Relaxed structures from a DFT study of these cases:
- a 2-atom Bi cluster on monolayer MoS2
- a single Bi adatom on monolayer MoS2
- a 3-atom Bi cluster on monolayer MoS2
- a 4-atom Bi cluster on monolayer MoS2
- a 5-atom Bi cluster on monolayer MoS2
- a 6-atom Bi cluster on monolayer MoS2

They can include metastable forms and reference structures, such as a clean host or a free molecule. Learned potentials proposed many of the starting structures, and made any amorphous part.

A slab (Bi4Mo16S32), relaxed in r2SCAN+rVV10:
52
Lattice="12.6896 0 0 6.3448 10.9895 0 0 0 21.6" pbc="T T F"
S 1.587 0.915 1.994
S 4.761 0.919 1.999
S 7.932 0.919 2
S 11.102 0.918 2
S 3.175 3.664 2.002
S 6.346 3.664 2.006
S 9.518 3.664 2.006
S 12.688 3.664 2.002
S 4.76 6.411 2.002
S 7.932 6.407 2.003
S 11.104 6.41 2.002
S 14.276 6.41 1.999
S 6.342 9.158 1.995
S 9.52 9.158 1.994
S 12.689 9.157 1.998
S 15.863 9.157 1.999
Mo 7.931 8.245 3.548
Mo 6.343 10.987 3.549
Mo 9.518 10.988 3.549
Mo 1.585 2.746 3.552
Mo 4.757 2.747 3.56
Mo 7.93 2.747 3.561
Mo 11.104 2.747 3.56
Mo 6.343 5.495 3.56
Mo 9.518 5.495 3.56
Mo 12.691 5.495 3.555
Mo 15.86 5.496 3.554
Mo 11.105 8.242 3.553
Mo 14.275 8.242 3.555
Mo 17.446 8.242 3.554
Mo 12.69 10.988 3.552
Mo 15.86 10.988 3.553
S 1.586 0.913 5.1
S 4.76 0.913 5.113
S 7.931 0.913 5.112
S 11.103 0.913 5.113
S 3.169 3.663 5.114
S 6.344 3.663 5.117
S 9.518 3.663 5.117
S 12.693 3.663 5.114
S 4.756 6.412 5.113
S 7.932 6.416 5.114
S 11.106 6.412 5.114
S 14.277 6.412 5.112
S 6.346 9.159 5.103
S 9.517 9.159 5.103
S 12.691 9.159 5.11
S 15.861 9.159 5.111
Bi 3.067 1.925 8.347
Bi 12.792 1.969 8.314
Bi 6.413 10.019 8.539
Bi 9.353 9.972 8.525

A slab (Bi4Mo16S32), relaxed in r2SCAN+rVV10:
52
Lattice="12.6896 0 0 6.3448 10.9895 0 0 0 21.6" pbc="T T F"
S 1.59 0.912 2.001
S 4.756 0.911 1.998
S 7.934 0.917 2.003
S 11.105 0.916 2.005
S 3.172 3.665 1.99
S 6.347 3.663 2.001
S 9.517 3.663 2.006
S 12.685 3.664 1.998
S 4.761 6.412 1.995
S 7.932 6.411 2.003
S 11.102 6.411 2.002
S 14.273 6.413 1.996
S 6.347 9.159 2
S 9.518 9.161 2.005
S 12.69 9.158 1.999
S 15.861 9.161 1.999
Mo 4.755 2.747 3.548
Mo 14.275 2.75 3.545
Mo 15.861 5.498 3.546
Mo 3.174 -0.001 3.563
Mo 7.93 2.746 3.56
Mo 11.103 2.747 3.56
Mo 6.343 5.495 3.556
Mo 9.517 5.494 3.56
Mo 12.689 5.495 3.554
Mo 7.93 8.242 3.558
Mo 11.105 8.241 3.556
Mo 14.275 8.242 3.553
Mo 17.446 8.242 3.55
Mo 6.347 10.988 3.558
Mo 12.691 10.988 3.553
Mo 15.863 10.988 3.559
S 1.587 0.922 5.112
S 4.767 0.919 5.106
S 7.931 0.914 5.114
S 11.106 0.915 5.117
S 3.167 3.667 5.097
S 6.339 3.662 5.113
S 9.517 3.663 5.115
S 12.692 3.665 5.111
S 4.755 6.411 5.108
S 7.929 6.41 5.114
S 11.105 6.41 5.114
S 14.277 6.41 5.108
S 6.341 9.155 5.109
S 9.52 9.154 5.119
S 12.691 9.157 5.113
S 15.862 9.155 5.111
Bi 7.643 10.508 8.192
Bi 3.645 2.815 8.384
Bi 10.524 10.909 8.577
Bi 13.645 2.203 9.34

A slab (Bi4Mo16S32), relaxed in r2SCAN+rVV10:
52
Lattice="12.6896 0 0 6.3448 10.9895 0 0 0 21.6" pbc="T T F"
S 1.588 0.919 2.001
S 4.759 0.917 2.003
S 7.93 0.916 2.002
S 11.105 0.917 2.001
S 3.172 3.662 2.002
S 6.345 3.662 2.002
S 9.518 3.664 2.004
S 12.691 3.665 2.004
S 4.757 6.405 1.995
S 7.933 6.408 1.999
S 11.104 6.414 2.005
S 14.275 6.407 1.999
S 6.347 9.159 1.99
S 9.52 9.159 2.002
S 12.687 9.158 2
S 15.859 9.159 1.993
Mo 4.756 8.24 3.543
Mo 7.927 8.241 3.547
Mo 14.277 8.24 3.549
Mo 3.172 0.002 3.559
Mo 6.344 0 3.557
Mo 4.758 2.748 3.558
Mo 7.931 2.747 3.558
Mo 11.104 2.748 3.558
Mo 14.275 2.749 3.558
Mo 3.172 5.494 3.555
Mo 6.344 5.494 3.554
Mo 9.517 5.495 3.558
Mo 12.689 5.496 3.559
Mo 11.103 8.244 3.56
Mo 6.346 10.986 3.552
Mo 15.862 10.987 3.553
S 1.584 0.918 5.111
S 4.759 0.917 5.118
S 7.934 0.915 5.112
S 11.105 0.913 5.112
S 3.174 3.665 5.114
S 6.346 3.665 5.113
S 9.518 3.663 5.114
S 12.688 3.665 5.115
S 4.759 6.414 5.107
S 7.929 6.411 5.111
S 11.102 6.412 5.119
S 14.278 6.412 5.111
S 6.343 9.151 5.097
S 9.512 9.16 5.114
S 12.696 9.157 5.107
S 15.865 9.155 5.105
Bi 10.971 9.323 8.226
Bi 7.017 10.05 8.341
Bi 3.041 0.757 8.704
Bi 8.673 7.833 9.278

A slab (Bi4Mo16S32), relaxed in r2SCAN+rVV10:
52
Lattice="12.6896 0 0 6.3448 10.9895 0 0 0 21.6" pbc="T T F"
S 1.587 0.915 1.998
S 4.759 0.916 2.001
S 7.929 0.916 1.997
S 11.104 0.916 1.996
S 3.174 3.665 2.001
S 6.344 3.665 2.002
S 9.517 3.665 1.998
S 12.689 3.665 1.998
S 4.761 6.407 2
S 7.93 6.41 2.001
S 11.104 6.411 2.004
S 14.278 6.409 2.005
S 6.348 9.16 1.996
S 9.518 9.158 2.002
S 12.689 9.157 2.004
S 15.86 9.158 1.997
Mo 9.517 0 3.55
Mo 4.759 8.245 3.546
Mo 0 0 3.553
Mo 3.171 0 3.555
Mo 6.343 0.001 3.556
Mo 4.757 2.745 3.557
Mo 7.932 2.746 3.552
Mo 11.103 2.746 3.551
Mo 14.273 2.746 3.551
Mo 3.174 5.493 3.56
Mo 6.346 5.495 3.559
Mo 9.515 5.495 3.556
Mo 12.689 5.493 3.558
Mo 7.929 8.242 3.554
Mo 11.102 8.242 3.559
Mo 14.277 8.242 3.558
S 1.585 0.916 5.11
S 4.757 0.914 5.115
S 7.934 0.915 5.107
S 11.103 0.916 5.108
S 3.17 3.658 5.112
S 6.345 3.661 5.114
S 9.518 3.661 5.108
S 12.689 3.66 5.11
S 4.761 6.419 5.108
S 7.932 6.414 5.114
S 11.103 6.41 5.114
S 14.277 6.411 5.116
S 6.343 9.16 5.108
S 9.515 9.159 5.112
S 12.691 9.159 5.114
S 15.866 9.16 5.109
Bi 4.532 4.814 8.19
Bi 7.892 2.649 8.263
Bi 7.317 5.475 8.828
Bi 5.128 2.071 9.041

A slab (Bi4Mo16S32), relaxed in r2SCAN+rVV10:
52
Lattice="12.6896 0 0 6.3448 10.9895 0 0 0 21.6" pbc="T T F"
S 1.59 0.915 1.999
S 4.756 0.915 2.003
S 7.932 0.918 2.002
S 11.104 0.917 2.002
S 3.174 3.661 1.998
S 6.346 3.661 2.002
S 9.518 3.664 2.007
S 12.686 3.665 2.002
S 4.759 6.407 1.994
S 7.934 6.408 1.999
S 11.101 6.411 2.004
S 14.274 6.407 1.996
S 6.346 9.158 1.992
S 9.517 9.163 2.001
S 12.687 9.159 1.996
S 15.862 9.161 1.993
Mo 4.756 8.24 3.545
Mo 7.928 8.241 3.55
Mo 14.277 8.24 3.546
Mo 3.173 0.003 3.564
Mo 6.345 0 3.555
Mo 4.758 2.748 3.557
Mo 7.931 2.747 3.561
Mo 11.105 2.748 3.561
Mo 14.276 2.75 3.552
Mo 3.172 5.494 3.551
Mo 6.344 5.495 3.554
Mo 9.517 5.496 3.562
Mo 12.69 5.497 3.557
Mo 11.103 8.245 3.556
Mo 6.347 10.987 3.553
Mo 15.863 10.988 3.556
S 1.582 0.923 5.112
S 4.762 0.919 5.118
S 7.932 0.913 5.114
S 11.106 0.911 5.115
S 3.171 3.665 5.113
S 6.343 3.665 5.115
S 9.518 3.663 5.117
S 12.692 3.665 5.114
S 4.757 6.411 5.108
S 7.927 6.412 5.114
S 11.105 6.415 5.118
S 14.279 6.412 5.109
S 6.342 9.151 5.1
S 9.514 9.157 5.115
S 12.695 9.155 5.105
S 15.862 9.153 5.107
Bi 11.004 9.332 8.23
Bi 7.055 10.092 8.32
Bi 3.094 0.786 8.668
Bi 8.686 7.86 9.267

A slab (Bi4Mo16S32), relaxed in r2SCAN+rVV10:
52
Lattice="12.6896 0 0 6.3448 10.9895 0 0 0 21.6" pbc="T T F"
S 1.586 0.914 1.998
S 4.759 0.916 1.999
S 7.931 0.916 1.999
S 11.104 0.914 1.998
S 3.174 3.665 1.998
S 6.345 3.665 2.001
S 9.516 3.665 1.998
S 12.69 3.663 1.993
S 4.759 6.411 2.004
S 7.931 6.411 2.005
S 11.102 6.411 1.998
S 14.278 6.411 1.998
S 6.345 9.157 2.005
S 9.516 9.157 2.001
S 12.69 9.158 1.999
S 15.864 9.157 2.001
Mo 0 0.002 3.557
Mo 3.173 0 3.554
Mo 6.344 0 3.554
Mo 9.516 0 3.554
Mo 1.586 2.747 3.551
Mo 4.759 2.747 3.554
Mo 7.93 2.747 3.554
Mo 11.103 2.747 3.551
Mo 3.171 5.494 3.557
Mo 6.345 5.494 3.56
Mo 9.518 5.494 3.557
Mo 12.689 5.495 3.551
Mo 4.758 8.242 3.56
Mo 7.932 8.242 3.56
Mo 11.104 8.243 3.554
Mo 14.275 8.243 3.554
S 1.588 0.918 5.111
S 4.759 0.915 5.11
S 7.93 0.915 5.11
S 11.102 0.918 5.111
S 3.171 3.661 5.111
S 6.345 3.661 5.113
S 9.518 3.661 5.111
S 12.69 3.663 5.101
S 4.757 6.41 5.115
S 7.933 6.409 5.115
S 11.106 6.411 5.112
S 14.273 6.411 5.111
S 6.345 9.16 5.115
S 9.519 9.159 5.113
S 12.69 9.159 5.111
S 15.86 9.159 5.112
Bi 12.708 1.943 8.417
Bi 11.192 4.51 8.415
Bi 14.173 4.54 8.409
Bi 12.696 3.669 10.861

A slab (Bi4Mo16S32), relaxed in r2SCAN+rVV10:
52
Lattice="12.6896 0 0 6.3448 10.9895 0 0 0 21.6" pbc="T T F"
S 1.587 0.913 1.999
S 4.759 0.916 2.002
S 7.931 0.916 2.001
S 11.103 0.914 1.999
S 3.176 3.664 1.999
S 6.345 3.664 2.002
S 9.516 3.664 1.999
S 12.69 3.664 1.992
S 4.76 6.412 2.004
S 7.931 6.411 2.004
S 11.102 6.412 1.999
S 14.277 6.412 1.999
S 6.345 9.157 2.004
S 9.517 9.158 2.002
S 12.69 9.159 2.001
S 15.863 9.158 2.002
Mo 1.586 2.747 3.549
Mo -0.001 0.001 3.556
Mo 3.172 -0.001 3.556
Mo 6.344 0 3.557
Mo 9.516 -0.001 3.555
Mo 4.758 2.747 3.556
Mo 7.93 2.747 3.555
Mo 11.102 2.747 3.55
Mo 3.171 5.494 3.556
Mo 6.344 5.494 3.559
Mo 9.517 5.494 3.556
Mo 12.689 5.495 3.55
Mo 4.758 8.242 3.559
Mo 7.931 8.242 3.559
Mo 11.103 8.242 3.555
Mo 14.275 8.242 3.555
S 1.586 0.918 5.11
S 4.759 0.916 5.112
S 7.932 0.916 5.112
S 11.104 0.918 5.11
S 3.17 3.662 5.11
S 6.346 3.662 5.112
S 9.519 3.662 5.11
S 12.691 3.663 5.099
S 4.757 6.409 5.113
S 7.933 6.41 5.113
S 11.105 6.41 5.111
S 14.274 6.41 5.11
S 6.345 9.16 5.114
S 9.518 9.158 5.113
S 12.69 9.158 5.112
S 15.861 9.159 5.112
Bi 11.206 2.804 8.472
Bi 14.183 2.807 8.476
Bi 12.693 5.384 8.477
Bi 12.69 3.661 10.917

A slab (Bi4Mo16S32), relaxed in PBEsol:
52
Lattice="12.5632 0 0 6.2816 10.8801 0 0 0 21.3849" pbc="T T F"
S 1.574 0.908 1.956
S 4.713 0.911 1.964
S 7.847 0.906 1.957
S 10.991 0.908 1.953
S 3.147 3.624 1.964
S 6.275 3.629 1.965
S 9.421 3.633 1.959
S 12.564 3.628 1.958
S 4.716 6.344 1.964
S 7.852 6.342 1.964
S 10.989 6.345 1.966
S 14.136 6.345 1.963
S 6.282 9.063 1.956
S 9.422 9.066 1.962
S 12.562 9.069 1.964
S 15.705 9.065 1.958
Mo 0 0 3.51
Mo 3.141 0.001 3.518
Mo 6.28 0.002 3.523
Mo 9.423 0.001 3.513
Mo 1.57 2.719 3.516
Mo 4.711 2.718 3.53
Mo 7.852 2.72 3.514
Mo 10.992 2.72 3.513
Mo 3.144 5.439 3.522
Mo 6.284 5.441 3.529
Mo 9.42 5.44 3.527
Mo 12.564 5.439 3.521
Mo 4.713 8.162 3.516
Mo 7.851 8.159 3.518
Mo 10.992 8.16 3.522
Mo 14.135 8.161 3.519
S 1.566 0.904 5.074
S 4.707 0.901 5.088
S 7.855 0.911 5.075
S 10.995 0.905 5.072
S 3.137 3.626 5.083
S 6.286 3.623 5.092
S 9.421 3.619 5.078
S 12.561 3.623 5.075
S 10.996 6.347 5.082
S 14.135 6.347 5.08
S 4.712 6.35 5.081
S 7.853 6.352 5.09
S 6.282 9.073 5.075
S 9.42 9.068 5.079
S 12.565 9.065 5.08
S 15.704 9.071 5.075
Bi 4.487 4.751 8.007
Bi 7.807 2.639 8.083
Bi 7.229 5.427 8.723
Bi 5.089 2.059 8.943

A slab (Bi4Mo16S32), relaxed in rev-vdW-DF2:
52
Lattice="12.6803 0 0 6.3402 10.9815 0 0 0 21.5842" pbc="T T F"
S 1.585 0.913 1.982
S 4.755 0.913 1.983
S 7.921 0.916 1.98
S 11.097 0.915 1.979
S 3.171 3.664 1.985
S 6.34 3.664 1.986
S 9.508 3.662 1.982
S 12.68 3.663 1.982
S 4.757 6.398 1.985
S 7.922 6.405 1.986
S 11.096 6.407 1.989
S 14.269 6.404 1.99
S 6.346 9.154 1.98
S 9.51 9.15 1.988
S 12.68 9.151 1.989
S 15.845 9.151 1.979
Mo 9.512 0 3.545
Mo 7.926 2.744 3.549
Mo 11.096 2.744 3.547
Mo 14.263 2.744 3.546
Mo 4.757 8.24 3.54
Mo 0 0.001 3.551
Mo 3.169 0.001 3.552
Mo 6.338 0.001 3.554
Mo 4.754 2.742 3.552
Mo 3.173 5.489 3.56
Mo 6.343 5.492 3.56
Mo 9.508 5.492 3.553
Mo 12.681 5.489 3.556
Mo 7.924 8.236 3.553
Mo 11.095 8.236 3.557
Mo 14.267 8.237 3.556
S 1.583 0.916 5.121
S 4.752 0.914 5.127
S 7.928 0.915 5.116
S 11.094 0.915 5.118
S 3.168 3.652 5.121
S 6.338 3.655 5.129
S 9.512 3.659 5.118
S 12.679 3.656 5.12
S 4.758 6.417 5.119
S 7.929 6.409 5.13
S 11.095 6.404 5.125
S 14.265 6.406 5.127
S 6.336 9.151 5.119
S 9.508 9.153 5.124
S 12.681 9.152 5.125
S 15.857 9.154 5.117
Bi 4.505 4.801 8.086
Bi 7.902 2.676 8.165
Bi 7.291 5.503 8.769
Bi 5.133 2.051 8.955

A slab (Bi4Mo16S32), relaxed in PBEsol:
52
Lattice="12.5632 0 0 6.2816 10.8801 0 0 0 21.3849" pbc="T T F"
S 1.568 0.905 1.961
S 4.713 0.906 1.959
S 7.85 0.906 1.959
S 10.995 0.905 1.961
S 3.141 3.629 1.961
S 6.282 3.631 1.961
S 9.422 3.629 1.961
S 12.563 3.626 1.956
S 4.712 6.347 1.966
S 7.851 6.347 1.966
S 10.99 6.346 1.96
S 14.136 6.346 1.961
S 6.282 9.066 1.966
S 9.419 9.064 1.961
S 12.563 9.069 1.959
S 15.707 9.064 1.961
Mo 0 0.002 3.523
Mo 3.142 0 3.516
Mo 6.282 0 3.52
Mo 9.421 0 3.516
Mo 1.571 2.72 3.516
Mo 4.712 2.719 3.517
Mo 7.851 2.719 3.517
Mo 10.993 2.72 3.516
Mo 3.139 5.439 3.522
Mo 6.282 5.439 3.525
Mo 9.424 5.439 3.522
Mo 12.563 5.44 3.515
Mo 4.71 8.16 3.525
Mo 7.853 8.16 3.525
Mo 10.993 8.161 3.517
Mo 14.133 8.161 3.517
S 1.573 0.909 5.08
S 4.71 0.907 5.077
S 7.853 0.907 5.077
S 10.99 0.909 5.08
S 3.139 3.623 5.081
S 6.282 3.622 5.079
S 9.424 3.623 5.08
S 12.563 3.627 5.075
S 4.709 6.346 5.082
S 7.854 6.346 5.082
S 10.997 6.347 5.08
S 14.13 6.347 5.08
S 6.282 9.069 5.082
S 9.426 9.069 5.079
S 12.563 9.066 5.077
S 15.701 9.069 5.079
Bi 14.045 4.499 8.249
Bi 12.579 1.909 8.254
Bi 11.069 4.474 8.253
Bi 12.567 3.63 10.698

A slab (Bi4Mo16S32), relaxed in rev-vdW-DF2:
52
Lattice="12.6803 0 0 6.3402 10.9815 0 0 0 21.5842" pbc="T T F"
S 1.583 0.914 1.983
S 4.756 0.915 1.983
S 7.924 0.915 1.983
S 11.097 0.914 1.983
S 3.171 3.662 1.983
S 6.34 3.663 1.986
S 9.51 3.662 1.983
S 12.68 3.659 1.978
S 4.756 6.406 1.99
S 7.925 6.406 1.99
S 11.093 6.406 1.983
S 14.267 6.406 1.983
S 9.508 9.149 1.985
S 15.852 9.149 1.986
S 6.34 9.151 1.99
S 12.68 9.152 1.984
Mo 3.171 0 3.55
Mo 9.509 0 3.55
Mo 1.585 2.745 3.549
Mo 11.095 2.745 3.549
Mo 12.68 5.491 3.547
Mo 0 0.002 3.555
Mo 6.34 0 3.551
Mo 4.756 2.744 3.551
Mo 7.925 2.744 3.551
Mo 3.169 5.49 3.554
Mo 6.34 5.49 3.558
Mo 9.512 5.49 3.554
Mo 4.754 8.237 3.558
Mo 7.926 8.236 3.558
Mo 11.096 8.237 3.551
Mo 14.265 8.237 3.551
S 1.588 0.917 5.121
S 4.755 0.914 5.12
S 7.925 0.914 5.12
S 11.093 0.917 5.121
S 3.169 3.658 5.121
S 6.34 3.658 5.123
S 9.511 3.658 5.121
S 12.681 3.661 5.113
S 4.753 6.405 5.125
S 7.927 6.405 5.125
S 11.099 6.406 5.121
S 14.262 6.406 5.121
S 6.34 9.153 5.125
S 9.513 9.153 5.122
S 12.68 9.152 5.12
S 15.848 9.153 5.122
Bi 12.696 1.925 8.374
Bi 11.17 4.517 8.373
Bi 14.178 4.543 8.37
Bi 12.684 3.664 10.839

A slab (Bi5Mo16S32, net moment 1 μB), relaxed in r2SCAN+rVV10:
53
Lattice="12.6896 0 0 6.3448 10.9895 0 0 0 21.6" pbc="T T F"
S 1.587 0.919 1.993
S 4.761 0.916 1.997
S 7.931 0.914 2.002
S 11.102 0.917 1.996
S 3.172 3.665 1.997
S 6.346 3.667 2
S 9.517 3.667 1.996
S 12.691 3.666 1.997
S 4.761 6.409 2.004
S 7.932 6.406 2.006
S 11.102 6.409 2.006
S 14.276 6.412 2.003
S 6.345 9.156 1.996
S 9.518 9.157 1.998
S 12.691 9.158 2.004
S 15.862 9.158 2.004
Mo 0.002 0.002 3.546
Mo 3.17 0.003 3.548
Mo 11.104 2.748 3.548
Mo 6.343 0 3.557
Mo 9.518 0 3.557
Mo 1.585 2.748 3.553
Mo 4.756 2.747 3.55
Mo 7.931 2.747 3.553
Mo 3.171 5.493 3.556
Mo 6.345 5.493 3.563
Mo 9.516 5.491 3.562
Mo 12.69 5.493 3.558
Mo 4.76 8.242 3.556
Mo 7.93 8.241 3.554
Mo 11.101 8.242 3.555
Mo 14.275 8.241 3.56
S 1.586 0.917 5.107
S 4.756 0.918 5.109
S 7.931 0.918 5.114
S 11.107 0.917 5.109
S 3.172 3.662 5.11
S 6.343 3.658 5.109
S 9.52 3.656 5.104
S 12.691 3.661 5.111
S 4.755 6.411 5.114
S 7.93 6.412 5.128
S 11.107 6.41 5.115
S 14.277 6.409 5.115
S 6.348 9.163 5.1
S 9.516 9.162 5.104
S 12.688 9.159 5.115
S 15.864 9.159 5.116
Bi 8.031 4.104 8.295
Bi 10.308 5.798 8.463
Bi 6.52 8.536 8.459
Bi 9.355 8.588 8.464
Bi 5.697 5.768 8.622

A slab (Bi5Mo16S32, net moment 1 μB), relaxed in r2SCAN+rVV10:
53
Lattice="12.6896 0 0 6.3448 10.9895 0 0 0 21.6" pbc="T T F"
S 1.588 0.919 1.99
S 4.761 0.916 1.997
S 7.93 0.918 2.004
S 11.1 0.914 1.991
S 3.173 3.666 1.997
S 6.348 3.667 2.003
S 9.513 3.666 1.999
S 12.692 3.667 1.994
S 4.762 6.408 2.005
S 7.93 6.407 2.005
S 11.1 6.408 2.004
S 14.275 6.41 2.004
S 6.344 9.154 1.99
S 9.517 9.157 1.994
S 12.69 9.157 2.003
S 15.86 9.156 2.003
Mo 0.002 0.002 3.542
Mo 3.171 0.003 3.548
Mo 11.107 2.747 3.544
Mo 6.344 0.001 3.559
Mo 9.518 0.001 3.556
Mo 1.587 2.749 3.551
Mo 4.757 2.748 3.551
Mo 7.932 2.748 3.561
Mo 3.172 5.493 3.557
Mo 6.346 5.495 3.566
Mo 9.515 5.494 3.563
Mo 12.69 5.492 3.558
Mo 4.76 8.242 3.554
Mo 7.931 8.244 3.551
Mo 11.101 8.242 3.554
Mo 14.276 8.241 3.561
S 1.585 0.916 5.107
S 4.755 0.917 5.111
S 7.932 0.914 5.117
S 11.109 0.917 5.106
S 3.171 3.66 5.113
S 6.34 3.659 5.117
S 9.526 3.657 5.108
S 12.69 3.658 5.111
S 4.755 6.411 5.117
S 7.931 6.414 5.131
S 11.103 6.41 5.116
S 14.276 6.408 5.116
S 6.346 9.166 5.096
S 9.515 9.163 5.101
S 12.687 9.159 5.116
S 15.864 9.159 5.116
Bi 8.05 4.258 8.255
Bi 10.33 5.96 8.437
Bi 6.527 8.718 8.537
Bi 9.359 8.751 8.463
Bi 5.735 5.935 8.644

A slab (Bi5Mo16S32, net moment 1 μB), relaxed in r2SCAN+rVV10:
53
Lattice="12.6896 0 0 6.3448 10.9895 0 0 0 21.6" pbc="T T F"
S 1.584 0.917 2.001
S 4.759 0.914 1.997
S 7.932 0.913 2.004
S 11.101 0.915 2.002
S 3.171 3.666 2.002
S 6.344 3.66 1.994
S 9.519 3.659 1.999
S 12.689 3.663 2
S 4.756 6.414 1.998
S 7.933 6.411 1.989
S 11.107 6.41 1.996
S 14.275 6.412 2.001
S 6.34 9.159 1.999
S 9.519 9.162 1.991
S 12.692 9.158 2.003
S 15.861 9.158 2.007
Mo 6.348 5.496 3.547
Mo 9.519 5.494 3.548
Mo 7.933 8.243 3.547
Mo 3.172 0.001 3.553
Mo 6.342 0 3.559
Mo 9.52 0.001 3.562
Mo 12.687 0.002 3.556
Mo 4.758 2.744 3.552
Mo 7.929 2.747 3.554
Mo 11.107 2.746 3.557
Mo 14.274 2.749 3.557
Mo 12.691 5.492 3.557
Mo 15.859 5.498 3.556
Mo 4.758 8.242 3.56
Mo 11.1 8.243 3.551
Mo 14.275 8.239 3.562
S 1.587 0.916 5.112
S 4.757 0.916 5.116
S 7.93 0.918 5.114
S 11.105 0.917 5.117
S 3.174 3.663 5.11
S 6.344 3.666 5.106
S 9.521 3.665 5.116
S 12.687 3.664 5.118
S 4.765 6.409 5.115
S 7.933 6.412 5.09
S 11.102 6.406 5.113
S 14.275 6.409 5.118
S 6.35 9.156 5.119
S 9.514 9.158 5.106
S 12.685 9.156 5.113
S 15.864 9.156 5.119
Bi 6.103 7.241 8.197
Bi 7.207 4.453 8.297
Bi 9.992 5.559 8.432
Bi 8.886 8.347 8.432
Bi 7.954 6.375 10.61

A slab (Bi5Mo16S32, net moment 1 μB), relaxed in r2SCAN+rVV10:
53
Lattice="12.6896 0 0 6.3448 10.9895 0 0 0 21.6" pbc="T T F"
S 1.585 0.916 2.001
S 4.76 0.916 2
S 7.932 0.918 2.003
S 11.104 0.917 2.003
S 3.173 3.661 2
S 6.346 3.661 2.001
S 9.517 3.662 2.003
S 12.689 3.661 1.999
S 4.758 6.411 1.998
S 7.93 6.41 1.997
S 11.103 6.412 1.999
S 14.277 6.41 1.996
S 6.345 9.159 2.001
S 9.517 9.158 1.996
S 12.691 9.159 1.998
S 15.864 9.159 2
Mo 0 0 3.558
Mo 3.172 -0.001 3.553
Mo 6.344 0 3.556
Mo 9.517 0 3.558
Mo 1.586 2.747 3.555
Mo 4.758 2.746 3.557
Mo 7.931 2.748 3.56
Mo 11.104 2.748 3.558
Mo 3.172 5.494 3.553
Mo 6.342 5.494 3.552
Mo 9.515 5.495 3.555
Mo 12.692 5.493 3.55
Mo 4.759 8.241 3.556
Mo 7.932 8.241 3.554
Mo 11.101 8.246 3.554
Mo 14.277 8.24 3.55
S 1.587 0.916 5.112
S 4.758 0.913 5.114
S 7.931 0.915 5.115
S 11.104 0.916 5.114
S 3.172 3.664 5.112
S 6.344 3.664 5.113
S 9.518 3.667 5.116
S 12.691 3.666 5.111
S 4.758 6.41 5.11
S 7.929 6.41 5.107
S 11.104 6.413 5.109
S 14.275 6.41 5.109
S 6.346 9.156 5.113
S 9.517 9.159 5.112
S 12.691 9.157 5.107
S 15.862 9.156 5.111
Bi 12.34 5.729 8.34
Bi 9.478 6.726 8.339
Bi 11.687 8.687 8.473
Bi 10.333 7.8 11.053
Bi 12.272 5.574 11.341

A slab (Bi5Mo16S32, net moment 1 μB), relaxed in PBEsol:
53
Lattice="12.5632 0 0 6.2816 10.8801 0 0 0 21.3849" pbc="T T F"
S 1.572 0.908 1.945
S 10.988 0.905 1.949
S 4.715 0.907 1.953
S 7.851 0.908 1.963
S 3.143 3.632 1.953
S 6.286 3.634 1.964
S 9.417 3.636 1.962
S 12.564 3.632 1.95
S 4.717 6.345 1.971
S 7.853 6.342 1.973
S 10.984 6.346 1.972
S 14.134 6.347 1.965
S 6.28 9.059 1.955
S 9.424 9.061 1.957
S 12.56 9.062 1.968
S 15.706 9.061 1.966
Mo 0.002 0.003 3.503
Mo 3.139 0.004 3.507
Mo 6.28 0.001 3.52
Mo 9.424 0.001 3.518
Mo 1.571 2.721 3.507
Mo 4.709 2.721 3.509
Mo 7.852 2.721 3.525
Mo 10.997 2.721 3.504
Mo 3.141 5.436 3.522
Mo 6.284 5.44 3.535
Mo 9.418 5.439 3.537
Mo 12.563 5.435 3.519
Mo 4.715 8.158 3.525
Mo 7.852 8.162 3.518
Mo 10.988 8.159 3.527
Mo 14.133 8.158 3.525
S 1.569 0.912 5.067
S 4.706 0.91 5.073
S 7.853 0.904 5.081
S 10.999 0.91 5.069
S 3.137 3.619 5.075
S 6.277 3.621 5.085
S 9.43 3.617 5.081
S 12.567 3.619 5.073
S 4.708 6.343 5.094
S 7.85 6.349 5.112
S 10.996 6.341 5.093
S 14.133 6.343 5.081
S 6.285 9.08 5.069
S 9.417 9.079 5.07
S 12.565 9.07 5.085
S 15.704 9.07 5.083
Bi 7.935 4.289 7.976
Bi 10.216 5.991 8.253
Bi 9.294 8.76 8.293
Bi 6.463 8.737 8.363
Bi 5.654 5.967 8.451

A slab (Bi5Mo16S32, net moment 1 μB), relaxed in rev-vdW-DF2:
53
Lattice="12.6803 0 0 6.3402 10.9815 0 0 0 21.5842" pbc="T T F"
S 1.586 0.918 1.972
S 4.76 0.915 1.98
S 7.925 0.916 1.989
S 11.091 0.914 1.976
S 3.171 3.665 1.98
S 6.344 3.666 1.987
S 9.505 3.666 1.984
S 12.683 3.666 1.977
S 4.76 6.403 1.992
S 7.925 6.402 1.991
S 11.091 6.403 1.991
S 14.265 6.406 1.991
S 6.338 9.147 1.976
S 9.512 9.149 1.978
S 12.681 9.149 1.991
S 15.849 9.148 1.991
Mo 0.002 0.003 3.538
Mo 3.168 0.004 3.542
Mo 1.586 2.747 3.545
Mo 4.753 2.746 3.544
Mo 11.099 2.746 3.539
Mo 7.925 8.238 3.547
Mo 6.338 0.001 3.556
Mo 9.512 0 3.554
Mo 7.925 2.746 3.558
Mo 3.17 5.488 3.555
Mo 6.342 5.49 3.565
Mo 9.507 5.489 3.563
Mo 12.681 5.486 3.555
Mo 4.758 8.234 3.554
Mo 11.091 8.235 3.554
Mo 14.265 8.235 3.561
S 1.584 0.918 5.113
S 4.75 0.918 5.119
S 7.926 0.913 5.127
S 11.102 0.918 5.115
S 3.168 3.655 5.12
S 6.335 3.655 5.124
S 9.518 3.653 5.119
S 12.683 3.654 5.119
S 4.753 6.404 5.131
S 7.925 6.411 5.145
S 11.096 6.403 5.127
S 14.266 6.402 5.127
S 6.343 9.161 5.106
S 9.507 9.16 5.108
S 12.679 9.153 5.128
S 15.852 9.153 5.128
Bi 8.01 4.336 8.14
Bi 10.316 6.054 8.376
Bi 9.372 8.862 8.421
Bi 5.673 6.019 8.536
Bi 6.511 8.82 8.458
